Relaxed structures from a DFT study of an O vacancy holding one H in amorphous InGaZnO4 of low density (5.24 g/cm³)

They can include metastable forms and reference structures, such as a clean host or a free molecule. Learned potentials proposed many of the starting structures, and made any amorphous part.

A periodic cell (Ga24HIn24O95Zn24, charge +1), relaxed in r2SCAN:
168
Lattice="13.4327 0 0 0 13.4327 0 0 0 13.4327" pbc="T T T"
O 2.981 0.402 0.102
O 6.957 5.542 0.077
O 1.612 2.922 0.438
Zn 7.21 12.644 0.366
O 4.02 5.889 0.452
Ga 3.354 2.167 0.648
Zn 7.707 3.573 0.632
In 8.98 6.256 0.584
O 9.771 8.169 0.767
In 1.533 9.959 0.845
In 5.638 7.072 0.869
O 12.818 9.59 0.946
O 12.882 5.221 0.956
Ga 8.489 9.385 1.256
In 4.159 12.718 1.414
In 13.129 7.311 1.524
O 3.323 10.723 1.46
Ga 0.668 3.991 1.652
O 7.26 8.056 1.749
O 9.224 4.597 1.813
Zn 2.943 6.509 1.935
O 4.273 1.428 2.057
O 1.613 7.944 2.124
O 6.583 13.213 2.107
O 7.023 2.905 2.262
O 1.847 5.027 2.606
Ga 5.98 1.512 2.704
O 12.808 3.19 2.714
Zn 11.365 4.681 2.701
Ga 12.528 10.09 2.725
O 8.476 10.478 2.715
O 4.703 7.467 2.798
O 5.664 10.36 2.777
O 0.865 10.616 3.011
Ga 6.176 8.645 3.141
Ga 3.87 10.553 3.226
O 12.342 8.256 3.276
O 3.476 12.395 3.456
In 8.192 4.041 3.612
O 11.287 11.078 3.575
In 7.008 11.772 3.56
Ga 11.026 6.954 3.816
Zn 1.483 8.851 3.832
O 0.043 0.156 3.874
O 9.405 7.876 3.968
Zn 1.458 12.246 4.005
Ga 13.351 1.99 4.06
In 9.689 9.943 4.347
O 10.267 4.039 4.433
Zn 1.669 4.526 4.415
O 5.814 1.084 4.468
O 3.402 9.337 4.498
Zn 11.915 12.683 4.547
O 1.566 2.628 4.568
O 7.01 5.326 4.615
O 10.335 0.407 4.929
O 6.437 8.312 4.9
O 8.391 2.415 4.961
Zn 7.932 7.001 4.965
Zn 4.313 13.227 5.006
H 10.546 4.709 5.084
In 4.483 7.529 5.106
O 8.373 11.569 5.246
O 5.627 11.76 5.21
Ga 10.242 2.268 5.375
O 12.13 2.436 5.393
O 4.161 5.521 5.424
O 1.009 8.78 5.634
O 11.403 6.716 5.681
Ga 6.926 1.718 5.778
O 2.118 11.725 5.791
O 1.114 5.543 5.925
In 13.324 7.203 6.13
Ga 9.276 13.028 6.124
Zn 2.057 1.861 6.249
Zn 5.935 4.871 6.159
O 10.374 9.532 6.247
O 12.388 11.835 6.309
Ga 6.843 11.869 6.504
O 3.72 0.7 6.567
In 2.672 9.83 6.59
O 7.596 0.235 6.692
O 8.511 6.659 6.742
O 5.973 2.929 6.786
Zn 10.108 7.693 6.859
In 2.877 5.297 7.015
O 3.665 7.986 7.026
O 0.634 0.955 7.157
Ga 11.123 10.888 7.187
In 0.737 12.292 7.21
O 10.238 2.201 7.282
O 3.009 3.277 7.267
In 12.5 2.251 7.415
Ga 4.447 2.193 7.519
O 9.948 12.252 7.647
O 5.816 5.661 8.02
O 1.14 10.188 8.133
O 7.037 11.251 8.136
O 13.083 7.543 8.235
O 3.923 11.049 8.221
Zn 3.566 13.019 8.257
In 7.468 7.07 8.437
O 13.042 3.918 8.573
Ga 9.243 2.235 8.812
O 9.463 8.035 8.826
O 11.58 10.044 8.773
O 2.416 6.001 8.881
Ga 13.238 9.234 8.949
In 4.24 7.336 9.013
Zn 8.453 12.155 9.011
O 1.726 12.673 9.045
O 4.308 1.237 9.072
O 6.039 8.374 9.089
Zn 5.614 10.269 9.076
Zn 6.65 4.306 9.214
In 0.211 5.804 9.208
O 12.221 1.539 9.416
O 7.557 2.599 9.385
O 9.139 0.489 9.706
Zn 10.967 0.031 9.833
Zn 0.363 0.394 9.823
Ga 10.114 9.476 9.801
In 2.452 10.735 9.801
O 8.181 5.636 9.973
O 10.157 3.215 10.096
Ga 11.98 3.392 10.064
O 11.763 5.492 10.243
O 3.388 8.931 10.248
O 12.417 12.433 10.31
In 10.016 6.606 10.397
O 9.19 10.949 10.354
O 5.322 4.018 10.551
O 0.288 9.568 10.717
Zn 2.611 5.234 10.76
O 5.966 11.058 10.824
In 4.315 2.25 10.884
O 2.446 3.344 11.01
O 4.089 6.476 11.13
In 7.7 1.257 11.182
O 0.851 6.069 11.209
O 10.632 8.436 11.193
Zn 8.891 4.186 11.251
O 3.232 12.124 11.261
O 5.704 0.703 11.412
Ga 5.038 12.442 11.541
O 1.025 0.912 11.578
O 12.854 3.436 11.738
Zn 0.689 7.937 11.778
In 12.678 11.123 11.828
Ga 3.693 8.156 11.921
Ga 1.078 2.691 12.036
Ga 9.198 11.389 12.149
In 12.339 5.439 12.323
O 10.034 5.545 12.346
Ga 1.954 12.962 12.326
O 8.028 2.913 12.362
In 5.115 4.894 12.384
O 8.443 13.063 12.431
Zn 6.136 10.135 12.516
O 10.854 10.868 12.747
O 2.165 8.529 12.849
O 4.526 2.94 12.95
O 12.57 7.442 12.935
O 5.234 8.529 12.858
O 0.92 11.585 12.937
Zn 11.183 8.877 13.038
O 7.962 10.476 13.277
O 5.436 11.986 13.328

A periodic cell (Ga24HIn24O95Zn24, charge +1), relaxed in HSE06:
168
Lattice="13.4327 0 0 0 13.4327 0 0 0 13.4327" pbc="T T T"
O 2.948 0.388 0.13
O 6.947 5.553 0.066
O 1.629 2.915 0.435
O 4.027 5.89 0.444
Zn 7.221 12.639 0.381
Ga 3.364 2.147 0.641
Zn 7.745 3.55 0.635
In 8.969 6.232 0.559
O 9.724 8.144 0.749
In 1.537 9.95 0.843
O 12.926 5.219 0.934
In 5.631 7.077 0.855
O 12.832 9.603 0.919
Ga 8.465 9.369 1.256
In 4.129 12.707 1.414
In 13.133 7.296 1.517
O 3.308 10.724 1.481
Ga 0.685 3.982 1.644
O 9.201 4.599 1.804
O 7.225 8.065 1.752
O 4.314 1.396 2.023
Zn 2.953 6.492 1.952
O 1.6 7.924 2.12
O 6.656 13.209 2.137
O 7.04 2.888 2.258
O 1.86 5.004 2.61
Ga 6.008 1.49 2.696
O 12.822 3.181 2.703
Zn 11.392 4.666 2.72
Ga 12.526 10.087 2.691
O 8.483 10.459 2.713
O 4.687 7.451 2.789
O 5.653 10.355 2.792
O 0.857 10.604 3.003
Ga 6.135 8.631 3.135
O 12.328 8.256 3.23
Ga 3.867 10.561 3.242
O 3.471 12.398 3.459
In 8.193 4.028 3.604
O 11.287 11.063 3.557
In 7.022 11.743 3.553
Ga 11.035 6.957 3.82
Zn 1.473 8.852 3.824
O 0.029 0.148 3.857
O 9.416 7.875 3.978
Zn 1.447 12.238 3.994
Ga 13.341 1.976 4.054
In 9.7 9.934 4.335
O 10.265 4.027 4.428
Zn 1.64 4.505 4.412
O 5.8 1.128 4.464
O 3.393 9.336 4.498
Zn 11.904 12.671 4.535
O 1.552 2.611 4.561
O 7.039 5.306 4.623
O 10.335 0.409 4.927
O 6.416 8.303 4.887
O 8.398 2.415 4.959
Zn 7.921 7.003 4.963
Zn 4.341 13.25 4.989
H 10.534 4.702 5.07
In 4.476 7.56 5.145
O 8.375 11.558 5.232
O 5.648 11.779 5.194
Ga 10.243 2.264 5.38
O 12.129 2.431 5.393
O 4.183 5.566 5.476
O 1.01 8.744 5.631
O 11.419 6.732 5.683
Ga 6.93 1.726 5.769
O 2.08 11.703 5.791
O 1.126 5.544 5.921
Ga 9.27 13.017 6.101
Zn 2.055 1.853 6.243
Zn 5.956 4.878 6.173
In 13.33 7.187 6.154
O 10.373 9.541 6.233
O 12.384 11.834 6.313
Ga 6.854 11.873 6.492
O 3.718 0.699 6.559
In 2.63 9.828 6.589
O 7.6 0.234 6.661
O 8.488 6.701 6.748
O 5.977 2.921 6.786
Zn 10.099 7.704 6.849
In 2.871 5.279 7.016
O 3.672 8.044 7.045
O 0.613 0.959 7.135
O 3.013 3.273 7.243
Ga 11.118 10.886 7.183
In 0.725 12.306 7.201
O 10.247 2.217 7.286
In 12.501 2.263 7.413
Ga 4.447 2.191 7.499
O 9.933 12.239 7.617
O 5.843 5.664 8.034
O 7.038 11.277 8.129
O 13.102 7.548 8.246
O 1.142 10.186 8.16
O 3.929 11.074 8.227
Zn 3.559 13.039 8.26
In 7.468 7.073 8.452
O 13.037 3.938 8.562
Ga 9.258 2.235 8.818
O 9.467 8.027 8.835
O 11.572 10.042 8.768
O 2.419 6.01 8.861
In 4.228 7.366 9.015
Ga 13.232 9.243 8.968
Zn 8.485 12.146 9.003
O 1.707 12.674 9.028
O 4.294 1.267 9.064
O 6.033 8.375 9.081
Zn 5.634 10.283 9.07
Zn 6.667 4.317 9.238
In 0.205 5.813 9.215
O 12.244 1.553 9.413
O 7.583 2.606 9.402
O 9.15 0.495 9.716
Zn 0.361 0.384 9.848
Ga 10.114 9.467 9.804
In 2.484 10.757 9.781
Zn 10.982 0.096 9.926
O 8.2 5.642 9.978
O 10.183 3.207 10.095
Ga 11.998 3.401 10.06
O 11.766 5.497 10.25
O 3.365 8.941 10.253
In 10.02 6.598 10.395
O 9.182 10.931 10.36
O 12.403 12.465 10.404
O 5.344 4.024 10.579
Zn 2.607 5.252 10.748
O 0.222 9.559 10.743
O 5.936 11.061 10.837
In 4.327 2.269 10.87
O 2.462 3.359 11.012
O 4.085 6.487 11.124
In 7.701 1.252 11.182
O 0.845 6.083 11.195
O 10.607 8.419 11.193
Zn 8.917 4.167 11.252
O 3.225 12.145 11.255
O 5.706 0.708 11.379
O 1.048 0.926 11.581
Ga 5.032 12.456 11.55
O 12.877 3.449 11.729
Zn 0.669 7.945 11.793
Ga 3.684 8.158 11.918
In 12.673 11.117 11.874
Ga 1.098 2.701 12.034
Ga 9.19 11.379 12.15
In 12.343 5.436 12.322
O 10.044 5.534 12.344
Ga 1.945 12.962 12.332
O 8.063 2.886 12.366
In 5.107 4.889 12.398
O 8.44 13.053 12.424
Zn 6.127 10.14 12.519
O 10.839 10.846 12.748
O 2.159 8.533 12.848
O 4.515 2.932 12.938
O 12.553 7.428 12.95
O 5.217 8.536 12.861
O 0.925 11.583 12.946
Zn 11.151 8.849 13.036
O 7.951 10.475 13.285
O 5.429 12.022 13.341
